Relaxed structures: P63/m Nb3Se4(11-20) on Fm-3m TiC(100)

2 cells of Nb3Se4(11-20) on 13 of TiC(100), with [0001] along [01-3]; the film is strained by +4.7% and −3.9% in the plane and +0.4% along its normal. The learned potential PET-MAD placed the film on the substrate, for up to three pairs of terminations. DFT then relaxed up to 6 Å on each side of the interface, with the rest of the substrate held and the rest of the film rigid, and the same atoms of each slab alone.

The interface (78 C, 36 Nb, 48 Se and 78 Ti atoms), relaxed in r2SCAN+rVV10:
240
Lattice="3.0589 6.1178 0 -15.2945 9.1767 0 0 0 40.32" pbc="T T F"
C -0.001 0 6.617
C -3.06 3.059 6.617
C -0.001 3.059 6.617
C -9.178 6.118 6.617
C -6.119 6.118 6.617
C -3.06 6.118 6.617
C -0.001 6.118 6.617
C -12.236 9.177 6.617
C -9.178 9.177 6.617
C -6.119 9.177 6.617
C -3.06 9.177 6.617
C -12.237 12.236 6.617
C -9.178 12.236 6.617
Ti -1.531 1.53 6.718
Ti -7.649 4.589 6.718
Ti -4.59 4.589 6.718
Ti -1.531 4.589 6.718
Ti 1.528 4.589 6.718
Ti -10.708 7.648 6.718
Ti -7.649 7.648 6.718
Ti -4.59 7.648 6.718
Ti -1.531 7.648 6.718
Ti -13.767 10.707 6.718
Ti -10.708 10.707 6.718
Ti -7.649 10.707 6.718
Ti -10.708 13.766 6.718
Ti -0.001 0.002 8.807
C -1.531 1.529 8.791
Ti -3.06 3.061 8.807
Ti -0.001 3.061 8.807
C -4.59 4.588 8.791
C -1.531 4.588 8.791
C 1.528 4.588 8.791
Ti -9.178 6.12 8.807
Ti -6.119 6.12 8.807
Ti -3.06 6.12 8.807
Ti -0.001 6.12 8.807
C -10.708 7.647 8.791
C -7.649 7.647 8.791
C -4.59 7.647 8.791
C -1.531 7.647 8.791
Ti -12.237 9.178 8.807
Ti -9.178 9.178 8.807
Ti -6.119 9.178 8.807
Ti -3.06 9.178 8.807
C -13.767 10.706 8.791
C -10.708 10.706 8.791
C -7.649 10.706 8.791
C -4.59 10.706 8.791
Ti -12.237 12.237 8.807
Ti -9.178 12.237 8.807
C -10.708 13.764 8.791
C -3.059 3.058 10.944
C 0 3.058 10.944
C -9.177 6.117 10.944
C -6.118 6.117 10.944
C -3.059 6.117 10.944
C 0 6.117 10.944
C 3.059 6.117 10.944
C -12.236 9.176 10.944
C -9.177 9.176 10.944
C -6.118 9.176 10.944
C -3.059 9.176 10.944
C -12.236 12.235 10.944
C -9.177 12.235 10.944
Ti -1.53 1.532 10.952
Ti -7.648 4.591 10.952
Ti -4.589 4.591 10.952
Ti -1.53 4.591 10.952
Ti 1.528 4.591 10.952
Ti -10.707 7.65 10.952
Ti -7.648 7.65 10.952
Ti -4.589 7.649 10.952
Ti -1.53 7.649 10.952
Ti -13.766 10.708 10.952
Ti -10.707 10.708 10.952
Ti -7.648 10.708 10.952
Ti -10.707 13.767 10.952
Ti -0.008 0.006 13.084
C -1.532 1.534 13.116
Ti -3.067 3.064 13.1
Ti -0.016 3.063 13.09
C -4.591 4.589 13.11
C -1.534 4.593 13.109
C 1.524 4.595 13.117
Ti -9.165 6.116 13.109
Ti -6.122 6.124 13.11
Ti -3.063 6.121 13.097
Ti -0.013 6.126 13.094
C -10.699 7.644 13.121
C -7.649 7.649 13.142
C -1.532 7.648 13.114
C -4.595 7.653 13.113
Ti -12.224 9.169 13.095
Ti -9.171 9.163 13.112
Ti -6.115 9.175 13.106
Ti -3.064 9.178 13.102
C -13.767 10.705 13.096
C -10.702 10.698 13.122
C -7.642 10.7 13.142
C -4.595 10.709 13.113
Ti -12.237 12.233 13.086
Ti -9.167 12.231 13.091
C -10.701 13.765 13.103
Ti -1.564 1.534 15.233
Ti -4.596 4.585 15.233
Ti -1.544 4.604 15.234
Ti 1.483 4.615 15.199
Ti -4.591 7.647 15.248
Ti -1.532 7.653 15.24
Ti -13.776 10.729 15.196
Ti -10.68 10.682 15.229
Ti -7.631 10.678 15.223
C -12.248 12.247 15.239
Ti -10.718 13.754 15.193
C -3.062 3.052 15.281
C -0.017 3.072 15.263
Ti -7.636 4.585 15.256
C -9.171 6.108 15.311
C -6.118 6.125 15.268
C -3.061 6.12 15.267
C 0.001 6.125 15.305
C 3.029 6.118 15.267
Ti -10.653 7.624 15.267
Ti -7.633 7.665 15.288
C -12.21 9.172 15.27
C -6.135 9.181 15.337
C -3.06 9.177 15.27
C -9.168 12.205 15.252
C -9.156 9.175 15.379
Ti -0.081 3.081 17.312
Ti -3.059 6.11 17.319
Ti 3.017 6.138 17.298
Ti -12.218 9.146 17.27
C -13.767 10.698 17.254
Ti -9.209 12.216 17.257
Ti -12.302 12.293 17.264
C -10.72 13.804 17.295
Ti -3.076 3.083 17.359
C -7.612 4.614 17.383
C -4.564 4.556 17.416
C -1.554 4.605 17.422
Ti -9.089 6.062 17.395
Ti -6.078 6.107 17.367
Ti -0.05 6.153 17.433
C -4.582 7.626 17.381
Ti -3.035 9.156 17.36
C -10.733 7.589 17.467
C -1.534 7.643 17.46
Ti -6.053 9.172 17.465
C -1.494 1.547 17.563
Ti -9.137 9.124 17.594
C -10.745 10.749 17.565
C 1.498 4.579 17.655
C -7.65 7.641 17.668
C -7.589 10.776 17.965
Se -13.503 10.765 19.151
Se -10.485 13.63 19.221
Nb -10.919 6.775 19.483
Nb -10.974 11.127 19.608
Se -4.377 9.256 19.75
Nb 1.103 4.19 19.861
Se -5.711 6.075 19.9
Nb -0.558 1.265 20.035
Nb -7.947 7.314 20.229
Se -10.058 8.926 20.33
Nb -6.67 10.479 20.346
Se 0.13 6.54 20.492
Se -1.315 3.61 20.576
Se -9.091 11.754 21.338
Nb -7.086 4.83 21.6
Nb -5.479 7.922 21.604
Se -4.666 3.4 21.727
Se -3.137 6.507 21.735
Se -12.478 12.419 21.65
Se -14.084 9.445 21.761
Nb 1.924 5.61 22.189
Se -9.179 6.076 22.233
Nb 0.406 2.621 22.312
Se -7.614 9.026 22.311
Nb -2.634 4.318 22.984
Nb -1.114 7.334 23
Se -1.691 1.755 23.634
Se -0.154 4.846 23.641
Se -5.995 6.25 23.638
Se -4.469 9.325 23.65
Nb -5.011 3.708 24.305
Nb -3.485 6.771 24.314
Se -13.717 11.027 24.735
Se -12.187 14.086 24.735
Nb -8.164 5.62 25.014
Nb -6.635 8.679 25.014
Se -2.957 4.559 25.55
Se -1.428 7.618 25.55
Nb -0.553 3.017 25.677
Nb 0.977 6.075 25.677
Se -9.017 7.99 25.666
Se -7.487 11.049 25.666
Se -6.34 4.681 26.641
Se -4.81 7.74 26.641
Nb -14.803 9.655 26.635
Nb -13.274 12.714 26.635
Se -12.396 8.105 26.765
Se -10.866 11.164 26.765
Nb -7.192 7.053 27.294
Nb -5.663 10.111 27.294
Se -1.639 1.641 27.577
Se -0.11 4.7 27.577
Nb -10.32 8.943 28.003
Nb -8.79 12.002 28.003
Se -9.283 6.367 28.745
Se -7.754 9.426 28.745
Se -13.783 10.864 28.815
Se -12.254 13.922 28.815
Nb -12.718 8.316 29.315
Nb -11.188 11.374 29.315
Se -5.631 6.501 29.591
Se -4.101 9.56 29.591
Nb -0.934 0.943 30.05
Nb 0.596 4.002 30.05
Se -1.955 3.378 30.363
Se -0.425 6.437 30.363
Se -10.684 9.195 30.601
Se -9.154 12.254 30.601
Nb -7.749 7.579 30.69
Nb -6.219 10.638 30.69
Nb -6.564 5.088 31.479
Nb -5.034 8.147 31.479
Se -14.783 9.305 32.064
Se -13.254 12.364 32.064
Nb -0.436 2.501 32.272
Nb 1.093 5.559 32.272
Nb -3.307 3.767 32.491
Nb -1.778 6.826 32.491
Se -8.642 6.107 32.599
Se -7.112 9.166 32.599
Se -4.309 6.076 32.982
Se -2.78 9.135 32.982
Se -1.178 4.678 33.77
Se 0.351 7.737 33.77

The strained slab of P63/m Nb3Se4(11-20) alone (36 Nb and 48 Se atoms), relaxed in r2SCAN+rVV10:
84
Lattice="3.0589 6.1178 0 -15.2945 9.1767 0 0 0 28.8" pbc="T T F"
Se -13.032 11.1 6.621
Se -11.354 14.147 6.755
Se -8.408 12.709 7.669
Se -9.677 9.588 7.805
Se -6.637 6.509 7.902
Se -5.208 9.615 7.867
Nb -10.911 11.827 7.866
Nb -12.276 9.09 7.964
Nb 0.061 0.856 8.343
Nb 1.622 3.938 8.326
Se -0.857 3.251 8.591
Se 0.652 6.31 8.599
Nb -8.607 7.592 9.088
Nb -7.175 10.703 9.067
Nb -7.561 5.006 9.804
Nb -6.003 8.092 9.811
Se -4.77 3.451 9.939
Se -3.236 6.516 9.94
Se -12.002 12.265 10.135
Se -13.541 9.212 10.162
Nb 0.764 2.461 10.508
Nb 2.272 5.505 10.511
Se -9.595 6.183 10.954
Se -8.045 9.242 10.963
Nb -2.698 4.313 11.21
Nb -1.164 7.372 11.215
Se -1.64 1.732 11.788
Se -0.113 4.791 11.786
Se -6.101 6.284 11.815
Se -4.576 9.356 11.825
Nb -5.064 3.685 12.527
Nb -3.534 6.747 12.527
Se -13.746 10.993 12.991
Se -12.217 14.052 12.991
Nb -8.194 5.587 13.271
Nb -6.664 8.645 13.271
Se -2.987 4.526 13.806
Se -1.458 7.585 13.806
Nb -0.583 2.983 13.934
Nb 0.947 6.042 13.934
Se -9.046 7.956 13.922
Se -7.517 11.015 13.922
Se -6.369 4.647 14.897
Se -4.84 7.706 14.897
Nb -14.833 9.622 14.891
Nb -13.303 12.681 14.891
Se -12.425 8.071 15.021
Se -10.896 11.13 15.021
Nb -7.222 7.019 15.55
Nb -5.693 10.078 15.55
Se -1.669 1.608 15.833
Se -0.139 4.667 15.833
Nb -10.349 8.91 16.26
Nb -8.82 11.969 16.26
Se -9.313 6.333 17.002
Se -7.783 9.392 17.002
Se -13.813 10.83 17.071
Se -12.283 13.889 17.071
Nb -12.747 8.282 17.571
Nb -11.218 11.341 17.571
Se -5.66 6.467 17.848
Se -4.131 9.526 17.848
Nb -0.964 0.909 18.306
Nb 0.566 3.968 18.306
Se -1.984 3.344 18.619
Se -0.455 6.403 18.619
Nb -7.778 7.545 18.946
Se -10.713 9.161 18.857
Nb -6.249 10.604 18.946
Se -9.184 12.22 18.857
Nb -6.593 5.054 19.735
Nb -5.064 8.113 19.735
Se -14.813 9.271 20.32
Se -13.283 12.33 20.32
Nb -0.466 2.467 20.528
Nb 1.064 5.526 20.528
Nb -3.337 3.733 20.747
Nb -1.807 6.792 20.747
Se -8.671 6.073 20.856
Se -7.142 9.132 20.856
Se -4.339 6.043 21.238
Se -2.809 9.101 21.238
Se -1.208 4.644 22.026
Se 0.322 7.703 22.026
